Relaxed point defects in BaScAgTe3 (Pnma)

Each is one defect in a periodic cell, named by the atoms that it adds and removes. Nearby atoms may have rearranged, and its site needn't be the most stable one. Unless it was free, the lattice is the bulk crystal's, which may come from another functional.

Ba in place of one Sc atom (Ag12Ba13Sc11Te36, charge -1), relaxed in r2SCAN+rVV10:
72
Lattice="0 0 -11.3143 0 -13.1888 0 -14.8372 0 0" pbc="T T T"
Ba -3.973 -12.092 -10.755
Ba -4.107 -7.649 -10.777
Ba -4.108 -3.348 -10.779
Te -1.514 -9.695 -10.643
Te -1.516 -1.3 -10.644
Te -1.436 -5.498 -10.535
Ag -7.282 -9.905 -10.328
Ag -7.285 -5.498 -10.344
Ag -7.281 -1.094 -10.326
Te -9.031 -12.094 -9.777
Te -8.999 -7.692 -9.787
Te -8.999 -3.305 -9.785
Ba -14.464 -12.091 -9.44
Sc -14.594 -7.661 -9.428
Sc -14.594 -3.333 -9.429
Te -12.731 -5.498 -8.624
Te -12.54 -1.411 -8.55
Te -12.541 -9.581 -8.549
Te -5.307 -9.9 -8.318
Te -5.324 -5.498 -8.304
Te -5.306 -1.095 -8.317
Sc -7.172 -12.092 -7.532
Sc -7.164 -7.722 -7.536
Sc -7.163 -3.277 -7.536
Te -1.648 -7.695 -7.202
Te -1.649 -3.305 -7.204
Te -1.788 -12.093 -7.007
Ag -14.726 -9.873 -6.679
Ag -14.737 -5.5 -6.657
Ag -14.728 -1.127 -6.681
Te -8.794 -5.498 -6.454
Te -8.833 -9.893 -6.427
Te -8.831 -1.101 -6.427
Ba -11.484 -12.091 -6.223
Ba -11.428 -7.622 -6.091
Ba -11.427 -3.37 -6.092
Ba -3.372 -5.498 -5.132
Ba -3.381 -9.874 -5.034
Ba -3.383 -1.124 -5.037
Te -6.003 -12.091 -4.87
Te -6.017 -7.695 -4.867
Te -6.018 -3.3 -4.866
Ag -0.124 -12.09 -4.703
Ag -0.16 -7.674 -4.726
Ag -0.159 -3.318 -4.729
Te -13.261 -9.856 -4.192
Te -13.26 -1.138 -4.195
Te -13.274 -5.496 -4.113
Sc -7.661 -9.903 -3.768
Sc -7.677 -5.496 -3.782
Sc -7.661 -1.088 -3.768
Te -9.514 -12.092 -2.993
Te -9.519 -7.694 -2.965
Te -9.519 -3.3 -2.965
Te -2.111 -7.66 -2.685
Te -2.109 -3.333 -2.685
Te -2.097 -12.092 -2.636
Sc -0.236 -9.877 -1.907
Sc -0.262 -5.497 -1.87
Sc -0.234 -1.115 -1.907
Te -5.836 -5.496 -1.557
Te -5.808 -9.906 -1.524
Te -5.807 -1.088 -1.523
Te -13.288 -12.091 -1.149
Ag -7.548 -12.092 -0.961
Ag -7.537 -7.707 -0.964
Ag -7.538 -3.284 -0.963
Te -13.413 -7.682 -0.794
Te -13.415 -3.31 -0.794
Ba -10.799 -9.884 -0.524
Ba -10.801 -5.496 -0.515
Ba -10.797 -1.109 -0.525

Sc in place of one Ag atom (Ag11Ba12Sc13Te36, charge +2), loosely relaxed in r2SCAN+rVV10:
72
Lattice="0 0 -11.3143 0 -13.1888 0 -14.8372 0 0" pbc="T T T"
Ba -4.124 -12.095 -10.793
Ba -4.072 -7.687 -10.779
Ba -4.073 -3.311 -10.781
Te -1.411 -5.499 -10.569
Te -1.444 -9.931 -10.472
Te -1.442 -1.062 -10.472
Ag -7.278 -9.892 -10.336
Ag -7.266 -5.498 -10.326
Ag -7.273 -1.104 -10.334
Te -8.994 -12.094 -9.767
Te -8.998 -7.695 -9.771
Te -8.996 -3.298 -9.77
Sc -14.511 -12.093 -9.502
Sc -14.603 -7.671 -9.436
Sc -14.605 -3.325 -9.435
Te -12.725 -9.877 -8.683
Te -12.738 -5.498 -8.681
Te -12.724 -1.119 -8.688
Te -5.287 -9.898 -8.321
Te -5.28 -5.5 -8.315
Te -5.286 -1.1 -8.316
Sc -7.136 -12.094 -7.532
Sc -7.14 -7.686 -7.544
Sc -7.139 -3.314 -7.544
Te -1.645 -7.679 -7.222
Te -1.645 -3.311 -7.217
Te -1.44 -12.094 -7.023
Ag -14.696 -9.77 -6.675
Ag -14.718 -5.496 -6.682
Ag -14.686 -1.224 -6.675
Te -8.792 -9.873 -6.441
Te -8.808 -5.496 -6.442
Te -8.791 -1.122 -6.443
Ba -11.326 -12.093 -6.337
Ba -11.417 -7.674 -6.249
Ba -11.421 -3.32 -6.246
Ba -3.471 -9.845 -5.128
Ba -3.408 -5.498 -5.099
Ba -3.467 -1.145 -5.117
Te -6.015 -12.09 -4.855
Te -6.044 -7.674 -4.853
Te -6.044 -3.318 -4.854
Ag -0.186 -7.641 -4.706
Ag -0.182 -3.353 -4.707
Sc -0.05 -12.094 -4.578
Te -13.273 -9.909 -4.184
Te -13.245 -5.5 -4.17
Te -13.265 -1.086 -4.182
Sc -7.692 -9.89 -3.761
Sc -7.703 -5.495 -3.755
Sc -7.692 -1.098 -3.762
Te -9.559 -12.089 -3.008
Te -9.555 -7.702 -2.996
Te -9.553 -3.29 -2.998
Te -2.057 -12.088 -2.714
Te -2.116 -7.697 -2.653
Te -2.112 -3.295 -2.65
Sc -0.25 -5.498 -1.915
Sc -0.253 -9.758 -1.732
Sc -0.25 -1.23 -1.734
Te -5.832 -9.887 -1.535
Te -5.835 -5.498 -1.532
Te -5.831 -1.104 -1.536
Ag -7.566 -12.091 -0.995
Ag -7.564 -7.689 -0.981
Ag -7.562 -3.303 -0.982
Te -13.418 -12.089 -0.841
Te -13.389 -7.679 -0.802
Te -13.394 -3.314 -0.797
Ba -10.733 -9.894 -0.515
Ba -10.727 -5.497 -0.521
Ba -10.734 -1.094 -0.517

Sc in place of one Ba atom (Ag12Ba11Sc13Te36, charge +1), loosely relaxed in r2SCAN+rVV10:
72
Lattice="0 0 -11.3143 0 -13.1888 0 -14.8372 0 0" pbc="T T T"
Ba -3.994 -12.091 -10.751
Ba -4.024 -7.686 -10.76
Ba -4.022 -3.307 -10.764
Te -1.372 -9.868 -10.497
Te -1.389 -5.495 -10.487
Te -1.373 -1.123 -10.499
Ag -7.267 -9.822 -10.389
Ag -7.33 -5.496 -10.362
Ag -7.263 -1.171 -10.39
Te -8.966 -12.09 -9.874
Te -9.063 -7.708 -9.816
Te -9.062 -3.282 -9.816
Sc -14.594 -12.088 -9.406
Sc -14.571 -7.655 -9.399
Sc -14.573 -3.337 -9.403
Te -12.623 -10.006 -8.585
Te -12.695 -5.496 -8.598
Te -12.618 -0.981 -8.586
Te -5.346 -9.876 -8.326
Te -5.373 -5.496 -8.33
Te -5.344 -1.116 -8.329
Sc -10.737 -12.09 -7.662
Sc -7.243 -7.687 -7.58
Sc -7.24 -3.306 -7.58
Sc -7.062 -12.091 -7.493
Te -1.612 -12.089 -7.179
Te -1.552 -7.704 -7.154
Te -1.549 -3.288 -7.153
Ag -14.674 -9.93 -6.6
Ag -14.689 -5.497 -6.573
Ag -14.672 -1.059 -6.606
Te -8.886 -5.495 -6.453
Te -8.951 -10.052 -6.446
Te -8.948 -0.939 -6.445
Ba -11.511 -7.755 -6.11
Ba -11.511 -3.232 -6.113
Ba -3.341 -9.88 -5.106
Ba -3.4 -5.498 -5.128
Ba -3.34 -1.11 -5.109
Te -5.987 -12.089 -4.851
Te -6.069 -7.738 -4.925
Te -6.068 -3.255 -4.923
Ag -0.16 -12.088 -4.646
Ag -0.091 -7.739 -4.616
Ag -0.09 -3.247 -4.616
Te -13.232 -9.956 -4.101
Te -13.226 -5.493 -4.088
Te -13.231 -1.029 -4.106
Sc -7.669 -5.494 -3.8
Sc -7.686 -9.918 -3.747
Sc -7.685 -1.07 -3.747
Te -9.528 -12.089 -2.998
Te -9.524 -7.698 -3.017
Te -9.524 -3.29 -3.017
Te -2.132 -7.674 -2.653
Te -2.131 -3.317 -2.655
Te -2.143 -12.09 -2.63
Sc -0.248 -9.892 -1.909
Sc -0.255 -5.496 -1.875
Sc -0.247 -1.097 -1.911
Te -5.81 -5.494 -1.55
Te -5.803 -9.876 -1.527
Te -5.8 -1.115 -1.529
Ag -7.482 -12.091 -1.125
Ag -7.553 -7.665 -1.006
Ag -7.553 -3.324 -1.006
Te -13.448 -12.089 -0.755
Te -13.435 -7.694 -0.742
Te -13.435 -3.296 -0.745
Ba -10.839 -9.879 -0.627
Ba -10.823 -5.496 -0.585
Ba -10.839 -1.108 -0.626
